Relaxed structures: P42/mnm IrO2(100) on P2/c Lu2WO6(001)

3 cells of IrO2(100) on 1 of Lu2WO6(001), with [01-1] along [010]; the film is strained by −3.7% and −4.8% in the plane and +5.5% along its normal. The learned potential PET-MAD placed the film on the substrate, for up to three pairs of terminations. DFT then relaxed up to 6 Å on each side of the interface, with the rest of the substrate held and the rest of the film rigid, and the same atoms of each slab alone.

The interface (18 Ir, 16 Lu, 84 O and 8 W atoms), relaxed in r2SCAN+rVV10:
126
Lattice="5.2086 0 0 0 7.4543 0 0 0 50.4" pbc="T T F"
O 1.168 1.781 7.668
O 5.042 6.751 7.81
O 3.694 3.152 7.915
Lu 1.858 3.941 8.047
O 2.34 6.14 8.074
W 1.247 0.182 8.446
O 0.281 4.489 9.576
O 2.74 0.702 9.682
Lu 3.921 6.093 9.705
Lu 4.202 2.48 9.796
O 0.215 0.376 10.033
O 2.709 4.088 10.108
O 0.749 2.714 11.319
W 1.251 4.483 11.351
O 2.399 6.123 11.41
Lu 1.681 0.713 11.706
O 5.024 5.592 11.743
O 3.381 2.053 12.022
O 1.823 4.286 13.113
O 0.165 0.738 13.298
Lu 3.568 5.606 13.402
O 2.797 0.177 13.671
W 3.932 1.838 13.768
O 4.481 3.596 13.769
O 2.504 2.248 15.024
O 5.023 5.966 14.979
Lu 1.242 0.15 15.24
Lu 0.957 3.877 15.24
O 5.023 1.788 15.5
O 2.504 5.506 15.455
O 4.481 4.158 16.71
W 3.932 5.916 16.711
O 2.797 0.123 16.808
Lu 3.568 2.148 17.077
O 0.165 7.016 17.181
O 1.823 3.468 17.366
O 3.386 5.717 18.478
O 5.043 2.169 18.663
Lu 1.641 7.037 18.767
O 2.411 1.608 19.037
W 1.277 3.269 19.134
O 0.727 5.027 19.134
O 0.185 7.397 20.345
O 2.705 3.679 20.39
Lu 3.966 1.581 20.605
Lu 4.252 5.308 20.605
O 2.705 6.937 20.82
O 0.185 3.219 20.865
O 0.727 5.589 22.076
W 1.277 7.347 22.076
O 2.411 1.554 22.173
Lu 1.641 3.579 22.443
O 5.043 0.992 22.546
O 3.386 4.899 22.732
O 1.833 7.129 23.831
O 0.184 3.616 24.035
Lu 3.522 1.041 24.126
O 2.775 3.062 24.383
W 3.954 4.705 24.483
O 4.502 6.465 24.481
O 2.474 5.077 25.727
O 4.805 1.705 25.82
Lu 1.308 3.075 26.026
Lu 0.975 6.671 26.027
O 2.266 1.036 26.098
O 4.997 4.62 26.231
O 4.151 6.927 26.943
W 3.811 1.186 27.375
O 3.05 3.039 27.686
Lu 3.499 5.085 27.748
O 1.652 6.118 28.075
O 0.192 1.4 28.286
O 2.696 1.051 29.028
O 0.927 3.725 28.997
O 4.455 6.136 29.275
Ir 2.561 2.921 29.77
Ir 0.966 5.489 29.812
Ir 4.453 0.527 29.886
O 4.278 2.322 30.633
O 2.605 4.759 30.586
O 0.893 7.273 30.684
O 1.736 2.338 31.439
O 0.019 4.787 31.41
O 3.49 7.275 31.438
Ir 1.819 0.514 32.213
Ir 0.051 2.99 32.188
Ir 3.542 5.456 32.176
O 0.17 1.212 33.038
O 3.635 3.685 33.031
O 1.914 6.174 33.028
O 2.776 1.208 33.746
O 1.03 3.681 33.732
O 4.501 6.166 33.726
Ir 4.404 0.496 34.57
Ir 2.667 2.983 34.57
Ir 0.931 5.465 34.565
O 4.299 2.277 35.411
O 2.563 4.761 35.411
O 0.826 7.246 35.411
O 1.692 2.273 36.104
O 5.165 4.758 36.104
O 3.429 7.243 36.104
Ir 1.802 0.494 36.939
Ir 0.066 2.979 36.939
Ir 3.538 5.463 36.939
O 0.165 1.197 37.774
O 3.638 3.682 37.774
O 1.901 6.167 37.774
O 2.77 1.195 38.475
O 1.034 3.68 38.475
O 4.506 6.164 38.475
Ir 4.406 0.493 39.32
Ir 2.67 2.978 39.32
Ir 0.934 5.462 39.32
O 4.353 2.309 40.098
O 2.617 4.794 40.098
O 0.88 7.278 40.098
O 1.695 2.27 40.847
O 5.167 4.754 40.847
O 3.431 7.239 40.847
Ir 1.765 0.464 41.696
Ir 0.029 2.949 41.696
Ir 3.501 5.434 41.696
O 0.436 1.381 42.728
O 3.909 3.866 42.728
O 2.173 6.351 42.728

The slab of P2/c Lu2WO6(001) alone (16 Lu, 48 O and 8 W atoms), relaxed in r2SCAN+rVV10:
72
Lattice="5.2086 0 0 0 7.4543 0 0 0 33.6" pbc="T T F"
O 1.168 1.781 6.542
O 5.042 6.751 6.684
O 3.694 3.152 6.789
Lu 1.858 3.941 6.92
O 2.34 6.14 6.948
W 1.247 0.182 7.32
O 0.281 4.489 8.449
O 2.74 0.702 8.556
Lu 3.921 6.093 8.579
Lu 4.202 2.48 8.669
O 0.215 0.376 8.907
O 2.709 4.088 8.982
O 0.749 2.714 10.193
W 1.251 4.483 10.225
O 2.399 6.123 10.284
Lu 1.681 0.713 10.58
O 5.024 5.592 10.617
O 3.381 2.053 10.895
O 1.823 4.286 11.987
O 0.165 0.738 12.172
Lu 3.568 5.606 12.276
O 2.797 0.177 12.545
W 3.932 1.838 12.642
O 4.481 3.596 12.642
O 2.504 2.248 13.898
O 5.023 5.966 13.853
Lu 1.242 0.15 14.113
Lu 0.957 3.877 14.113
O 2.504 5.506 14.329
O 5.023 1.788 14.374
O 4.481 4.158 15.584
W 3.932 5.916 15.584
O 2.797 0.123 15.682
Lu 3.568 2.148 15.951
O 0.165 7.016 16.055
O 1.823 3.468 16.24
O 3.386 5.717 17.352
O 5.043 2.169 17.537
Lu 1.641 7.037 17.641
O 2.411 1.608 17.91
W 1.277 3.269 18.007
O 0.727 5.027 18.008
O 0.185 7.397 19.218
O 2.705 3.679 19.263
Lu 3.966 1.581 19.479
Lu 4.252 5.308 19.479
O 0.185 3.219 19.739
O 2.705 6.937 19.694
O 0.727 5.589 20.949
W 1.277 7.347 20.95
O 2.411 1.554 21.047
Lu 1.641 3.579 21.316
O 5.043 0.992 21.42
O 3.386 4.899 21.605
O 1.824 7.125 22.698
Lu 3.514 1.008 22.982
O 0.207 3.614 22.956
O 2.819 3.057 23.29
W 3.955 4.697 23.364
O 4.445 6.481 23.415
O 4.983 1.386 24.607
O 2.486 5.091 24.594
Lu 1.006 6.702 24.901
O 2.453 1.019 24.986
Lu 1.288 3.09 24.97
O 4.941 4.697 25.126
W 3.971 1.534 26.193
O 2.876 3.042 26.553
Lu 3.353 5.226 26.631
O 0.178 2.405 26.839
O 1.559 6.043 26.761
O 4.092 7.358 26.915

The strained slab of P42/mnm IrO2(100) alone (18 Ir and 36 O atoms), relaxed in r2SCAN+rVV10:
54
Lattice="5.2086 0 0 0 7.4543 0 0 0 28" pbc="T T F"
O 2.951 1.363 7.112
O 1.215 3.848 7.112
O 4.687 6.333 7.112
Ir 4.383 0.519 8.047
Ir 2.647 3.004 8.047
Ir 0.911 5.489 8.047
O 4.355 2.35 8.855
O 2.619 4.834 8.855
O 0.882 7.319 8.855
O 1.799 2.378 9.703
O 0.063 4.863 9.703
O 3.535 7.348 9.703
Ir 1.807 0.533 10.423
Ir 0.071 3.018 10.423
Ir 3.543 5.502 10.423
O 0.17 1.233 11.271
O 3.642 3.718 11.271
O 1.907 6.203 11.271
O 2.779 1.234 11.986
O 1.043 3.719 11.985
O 4.515 6.204 11.986
Ir 4.418 0.535 12.816
Ir 2.681 3.02 12.816
Ir 0.945 5.505 12.816
O 4.313 2.315 13.655
O 2.577 4.8 13.655
O 0.841 7.285 13.655
O 1.707 2.312 14.348
O 5.179 4.797 14.348
O 3.443 7.282 14.348
Ir 1.817 0.532 15.183
Ir 0.081 3.017 15.183
Ir 3.553 5.502 15.183
O 0.18 1.236 16.019
O 3.652 3.721 16.019
O 1.916 6.206 16.019
O 2.785 1.233 16.72
O 1.048 3.718 16.72
O 4.521 6.203 16.72
Ir 4.421 0.532 17.564
Ir 2.684 3.016 17.564
Ir 0.948 5.501 17.564
O 4.367 2.347 18.342
O 2.631 4.832 18.342
O 0.895 7.317 18.342
O 1.709 2.308 19.091
O 5.182 4.793 19.091
O 3.445 7.278 19.091
Ir 1.779 0.503 19.94
Ir 0.043 2.988 19.94
Ir 3.515 5.472 19.94
O 0.451 1.42 20.972
O 3.924 3.905 20.972
O 2.187 6.39 20.972

The interface (18 Ir, 16 Lu, 84 O and 8 W atoms), relaxed in r2SCAN+rVV10:
126
Lattice="5.2086 0 0 0 7.4543 0 0 0 50.4" pbc="T T F"
O 2.037 0.87 6.792
O 0.066 6.546 7.955
W 1.328 0.436 8.282
Lu 1.212 4.472 8.279
O 0.496 2.238 8.354
O 2.45 6.17 8.372
O 2.64 0.897 9.675
O 5.128 4.483 9.837
Lu 3.919 6.3 9.875
O 2.451 4.023 10.045
Lu 4.263 2.369 10.081
O 0.094 0.431 10.247
W 1.252 4.483 11.512
O 2.458 6.103 11.539
O 0.687 2.741 11.553
Lu 1.588 0.678 11.778
O 5.108 5.643 11.966
O 3.339 2.046 12.155
O 1.823 4.286 13.249
O 0.165 0.738 13.434
Lu 3.568 5.606 13.538
O 2.797 0.177 13.808
W 3.932 1.838 13.905
O 4.481 3.596 13.905
O 5.023 5.966 15.116
O 2.504 2.248 15.161
Lu 1.242 0.15 15.376
Lu 0.957 3.877 15.376
O 5.023 1.788 15.636
O 2.504 5.506 15.591
O 4.481 4.158 16.847
W 3.932 5.916 16.847
O 2.797 0.123 16.944
Lu 3.568 2.148 17.214
O 0.165 7.016 17.317
O 1.823 3.468 17.503
O 3.386 5.717 18.614
O 5.043 2.169 18.8
Lu 1.641 7.037 18.904
O 2.411 1.608 19.173
W 1.277 3.269 19.27
O 0.727 5.027 19.27
O 2.705 3.679 20.526
O 0.185 7.397 20.481
Lu 3.966 1.581 20.741
Lu 4.252 5.308 20.741
O 0.185 3.219 21.001
O 2.705 6.937 20.956
O 0.727 5.589 22.212
W 1.277 7.347 22.212
O 2.411 1.554 22.309
Lu 1.641 3.579 22.579
O 5.043 0.992 22.683
O 3.386 4.899 22.868
O 1.854 7.139 23.962
O 0.119 3.577 24.151
Lu 3.591 1.033 24.304
O 2.747 3.054 24.505
W 3.923 4.708 24.636
O 4.497 6.455 24.587
O 5.093 1.375 25.918
O 2.623 5.13 26.006
Lu 0.941 6.732 26.002
Lu 1.261 2.992 26.084
O 2.57 0.691 26.312
O 5.172 4.67 26.319
O 2.933 2.868 27.287
W 3.894 1.215 27.626
O 4.691 6.946 27.574
Lu 3.902 4.595 27.998
O 5.024 2.66 28.46
O 3.061 0.77 29.135
O 2.029 3.388 29.672
O 3.816 5.643 29.826
O 0.444 0.587 29.93
Ir 0.511 2.426 30.501
Ir 3.974 7.435 30.688
Ir 2.221 4.928 30.756
O 0.532 4.224 31.447
O 4.089 1.777 31.468
O 2.341 6.733 31.533
O 1.436 1.82 32.177
O 4.939 6.735 32.22
O 3.161 4.293 32.299
Ir 1.36 0.007 33.016
Ir 3.108 2.467 33.004
Ir 4.857 4.947 33.02
O 2.998 0.698 33.859
O 4.73 3.176 33.87
O 1.274 5.674 33.863
O 2.131 3.175 34.546
O 0.39 0.706 34.556
O 3.886 5.662 34.566
Ir 0.504 2.474 35.401
Ir 2.244 4.957 35.396
Ir 3.978 7.443 35.4
O 4.083 1.767 36.241
O 0.611 4.252 36.241
O 2.347 6.737 36.241
O 1.481 1.764 36.934
O 3.217 4.249 36.934
O 4.954 6.733 36.934
Ir 3.108 2.469 37.769
Ir 4.844 4.954 37.769
Ir 1.371 7.439 37.769
O 3.009 0.688 38.604
O 4.745 3.172 38.604
O 1.272 5.657 38.604
O 0.404 0.685 39.305
O 2.14 3.17 39.305
O 3.876 5.655 39.305
Ir 0.504 2.468 40.15
Ir 2.24 4.953 40.15
Ir 3.976 7.438 40.15
O 4.029 1.799 40.928
O 0.557 4.284 40.928
O 2.293 6.769 40.928
O 1.479 1.76 41.677
O 3.215 4.245 41.677
O 4.951 6.73 41.677
Ir 3.145 2.439 42.525
Ir 4.881 4.924 42.525
Ir 1.409 7.409 42.525
O 2.737 0.872 43.558
O 4.473 3.357 43.558
O 1.001 5.841 43.558

The slab of P2/c Lu2WO6(001) alone (16 Lu, 48 O and 8 W atoms), relaxed in r2SCAN+rVV10:
72
Lattice="5.2086 0 0 0 7.4543 0 0 0 35.84" pbc="T T F"
O 2.037 0.87 6.657
O 0.066 6.546 7.819
W 1.328 0.436 8.147
Lu 1.212 4.472 8.144
O 0.496 2.238 8.219
O 2.45 6.17 8.237
O 2.64 0.897 9.54
O 5.128 4.483 9.701
Lu 3.919 6.3 9.74
Lu 4.263 2.369 9.945
O 2.451 4.023 9.91
O 0.094 0.431 10.112
O 0.687 2.741 11.418
W 1.252 4.483 11.376
O 2.458 6.103 11.404
Lu 1.588 0.678 11.643
O 5.108 5.643 11.831
O 3.339 2.046 12.02
O 1.823 4.286 13.114
O 0.165 0.738 13.299
Lu 3.568 5.606 13.403
O 2.797 0.177 13.672
W 3.932 1.838 13.77
O 4.481 3.596 13.77
O 2.504 2.248 15.025
O 5.023 5.966 14.98
Lu 1.242 0.15 15.241
Lu 0.957 3.877 15.241
O 5.023 1.788 15.501
O 2.504 5.506 15.456
O 4.481 4.158 16.712
W 3.932 5.916 16.712
O 2.797 0.123 16.809
Lu 3.568 2.148 17.078
O 0.165 7.016 17.182
O 1.823 3.468 17.367
O 3.386 5.717 18.479
O 5.043 2.169 18.664
Lu 1.641 7.037 18.768
O 2.411 1.608 19.038
W 1.277 3.269 19.135
O 0.727 5.027 19.135
O 0.185 7.397 20.346
O 2.705 3.679 20.391
Lu 3.966 1.581 20.606
Lu 4.252 5.308 20.606
O 2.705 6.937 20.821
O 0.185 3.219 20.866
O 0.727 5.589 22.077
W 1.277 7.347 22.077
O 2.411 1.554 22.174
Lu 1.641 3.579 22.444
O 5.043 0.992 22.547
O 3.386 4.899 22.733
O 1.87 7.138 23.831
O 0.124 3.552 24.007
Lu 3.607 1.042 24.189
O 2.761 3.082 24.431
O 4.514 6.452 24.422
W 3.963 4.699 24.466
O 5.109 1.29 25.694
O 2.755 5.173 25.929
Lu 0.93 6.81 25.864
Lu 1.275 2.876 26.073
O 0.082 4.704 26.131
O 2.55 0.825 26.268
O 2.782 3.016 27.524
W 3.887 1.293 27.638
O 4.701 6.94 27.559
Lu 3.989 4.7 27.664
O 5.156 2.636 27.956
O 3.207 0.896 29.153
